Relaxed structures: NaCaYF6

One point defect at a time was put into NaCaYF6: F vacancy (next to 2 Ca, 8 F, 1 Na and 1 Y); F vacancy (next to 1 Ca, 8 F, 1 Na and 2 Y). The perfect cell has 27 atoms. Its lattice was held, and the atoms relaxed.

A neutral F vacancy (next to 2 Ca, 8 F, 1 Na and 1 Y) in NaCaYF6 (P3), 27-atom cell, spin-polarized, relaxed in HSE06 (VASP):
26
Lattice="5.9933 0 3.5603 -2.9967 5.1904 3.5603 -2.9967 -5.1904 3.5603" pbc="T T T"
F 1.489 1.585 2.743
F 0.631 -2.076 2.757
F -2.135 0.479 2.761
Na -0.004 -0.004 3.52
Y -0.006 -3.463 4.528
F -3.728 -3.188 4.495
F -1.377 -1.638 4.502
F 4.63 -1.617 4.488
F 2.1 -0.358 4.494
Y 3.002 1.733 4.531
Y -2.989 1.754 4.529
F -0.72 1.986 4.51
F -0.901 4.826 4.5
Ca 3.007 -1.745 6.235
F 0.879 -4.693 6.296
F 0.639 -2.072 6.295
Ca -2.983 -1.746 6.28
F -2.141 0.477 6.282
F -4.508 1.596 6.295
F 1.489 1.592 6.304
F 3.65 3.108 6.288
Ca -0.001 3.466 6.262
Na -0.021 0.013 7.038
F -0.743 1.993 8.047
F -1.36 -1.634 8.06
Na 0.007 -0.001 10.599

A neutral F vacancy (next to 2 Ca, 8 F, 1 Na and 1 Y) in NaCaYF6 (P3), 27-atom cell, spin-polarized, relaxed in PBEsol (Quantum ESPRESSO):
26
Lattice="5.9622 0 3.5257 -2.9811 5.1635 3.5257 -2.9811 -5.1635 3.5257" pbc="T T T"
F 0.636 -2.063 2.732
F -2.134 0.468 2.742
F 1.477 1.578 2.715
Na -0.008 -0.004 3.481
F 4.599 -1.599 4.45
Y -0.007 -3.448 4.481
F -3.701 -3.174 4.457
F -1.382 -1.631 4.461
F 2.091 -0.365 4.456
Y 2.987 1.722 4.485
Y -2.971 1.758 4.483
F -0.71 1.984 4.471
F -0.895 4.792 4.46
F 0.872 -4.675 6.233
F 0.64 -2.066 6.229
Ca -2.965 -1.741 6.224
Ca 2.99 -1.74 6.176
F -2.138 0.467 6.211
F -4.487 1.592 6.228
F 1.48 1.594 6.243
F 3.639 3.094 6.223
Ca 0 3.45 6.205
Na -0.015 0.011 6.97
F -1.36 -1.624 7.983
F -0.734 1.986 7.968
Na 0.009 0 10.486

A neutral F vacancy (next to 2 Ca, 8 F, 1 Na and 1 Y) in NaCaYF6 (P3), 27-atom cell, spin-polarized, relaxed in r2SCAN (VASP):
26
Lattice="5.9533 0 3.5481 -2.9766 5.1557 3.5481 -2.9766 -5.1557 3.5481" pbc="T T T"
F 0.627 -2.052 2.747
F -2.104 0.472 2.738
F 1.468 1.57 2.729
Na -0.004 -0.001 3.501
Y -0.004 -3.438 4.511
F -3.684 -3.17 4.481
F -1.366 -1.603 4.486
F 4.596 -1.591 4.473
F 2.067 -0.369 4.477
Y -2.97 1.734 4.511
Y 2.979 1.719 4.513
F -0.699 1.963 4.49
F -0.913 4.782 4.488
Ca 2.989 -1.731 6.217
Ca -0.001 3.439 6.242
F 0.886 -4.667 6.276
F 0.636 -2.045 6.275
Ca -2.969 -1.729 6.258
F -2.114 0.47 6.267
F -4.49 1.573 6.276
F 1.466 1.568 6.28
F 3.619 3.103 6.261
Na -0.027 0.004 7.017
F -1.355 -1.604 8.031
F -0.718 1.969 8.019
Na 0.003 0.001 10.589

A neutral F vacancy (next to 1 Ca, 8 F, 1 Na and 2 Y) in NaCaYF6 (P3), 27-atom cell, spin-polarized, relaxed in HSE06 (VASP):
26
Lattice="5.9933 0 3.5603 -2.9967 5.1904 3.5603 -2.9967 -5.1904 3.5603" pbc="T T T"
F 0.631 -2.085 2.732
F -2.098 0.492 2.739
F 1.484 1.586 2.736
Na 0.005 -0.01 3.539
Y -0.007 -3.475 4.525
F -3.749 -3.163 4.454
F -1.348 -1.641 4.51
F 4.633 -1.631 4.488
F 2.09 -0.374 4.505
Y -2.991 1.733 4.524
Y 2.988 1.721 4.53
F -0.727 1.999 4.495
F -0.904 4.815 4.493
F 0.868 -4.698 6.298
Ca -2.995 -1.73 6.255
Ca 3.015 -1.726 6.257
F -2.109 0.486 6.289
F -4.517 1.586 6.283
F 1.472 1.596 6.307
F 3.634 3.107 6.298
Ca -0.006 3.458 6.26
Na -0.002 0.008 7.085
F -1.348 -1.63 8.045
F 2.102 -0.364 8.042
F -0.754 2.013 8.086
Na -0.005 0.002 10.627

A neutral F vacancy (next to 1 Ca, 8 F, 1 Na and 2 Y) in NaCaYF6 (P3), 27-atom cell, spin-polarized, relaxed in PBEsol (Quantum ESPRESSO):
26
Lattice="5.9622 0 3.5257 -2.9811 5.1635 3.5257 -2.9811 -5.1635 3.5257" pbc="T T T"
F 0.634 -2.074 2.705
F -2.085 0.485 2.708
F 1.474 1.585 2.707
Na 0.006 -0.011 3.509
F 4.601 -1.621 4.447
Y -0.008 -3.459 4.475
F -1.352 -1.635 4.467
F 2.085 -0.38 4.463
Y -2.974 1.724 4.478
Y 2.971 1.711 4.488
F -0.717 1.997 4.454
F -0.898 4.782 4.454
F 0.86 -4.67 6.236
Ca -2.98 -1.72 6.196
Ca 3.003 -1.717 6.198
F -2.097 0.478 6.226
F -4.496 1.579 6.22
F 1.461 1.591 6.245
F 3.619 3.094 6.234
Ca -0.007 3.44 6.203
Na 0.005 -0.007 7.007
F 2.232 -3.135 7.932
F -1.352 -1.621 7.972
F 2.099 -0.368 7.965
F -0.749 2.011 8.014
Na -0.007 0.003 10.523

A neutral F vacancy (next to 1 Ca, 8 F, 1 Na and 2 Y) in NaCaYF6 (P3), 27-atom cell, spin-polarized, relaxed in r2SCAN (VASP):
26
Lattice="5.9533 0 3.5481 -2.9766 5.1557 3.5481 -2.9766 -5.1557 3.5481" pbc="T T T"
F 0.628 -2.058 2.724
F -2.078 0.482 2.73
F 1.463 1.571 2.725
Na 0.002 -0.004 3.51
F -3.701 -3.156 4.448
Y -0.004 -3.448 4.513
F -1.341 -1.606 4.497
F 4.601 -1.599 4.477
F 2.055 -0.384 4.491
Y -2.972 1.721 4.508
Y 2.97 1.71 4.51
F -0.704 1.978 4.48
F -0.915 4.774 4.482
Ca -2.978 -1.716 6.237
Ca 2.992 -1.718 6.239
Ca -0.005 3.435 6.241
F 0.876 -4.676 6.278
F -2.086 0.479 6.266
F -4.495 1.569 6.264
F 1.453 1.581 6.285
F 3.608 3.1 6.275
Na -0.002 0.011 7.058
F -1.339 -1.597 8.013
F 2.066 -0.375 8.012
F -0.725 1.987 8.053
Na -0.002 0.001 10.594
